Relaxed surfaces of Ti2Ag5C (P-3m1)

Miller indices refer to the conventional cell with roughly a = 3.0 Å, c = 16.2 Å. A slab's termination, or an adsorbate's site, needn't be the most stable one. Unless it was free, the lattice is the bulk crystal's, which may come from another functional.

A (0001) slab (5 Ag, 1 C and 2 Ti atoms), relaxed in r2SCAN with the first 3 atoms held:
8
Lattice="3.0096 0 0 -1.5048 2.6064 0 0 0 28.5653" pbc="T T F"
Ti 0 1.738 11.991
Ag 1.505 0.869 14.315
Ag 0 1.738 16.649
Ag 0 1.738 7.399
Ti 1.505 0.869 9.672
C 0 0 10.824
Ag 0 0 18.922
Ag 1.505 0.869 21.183
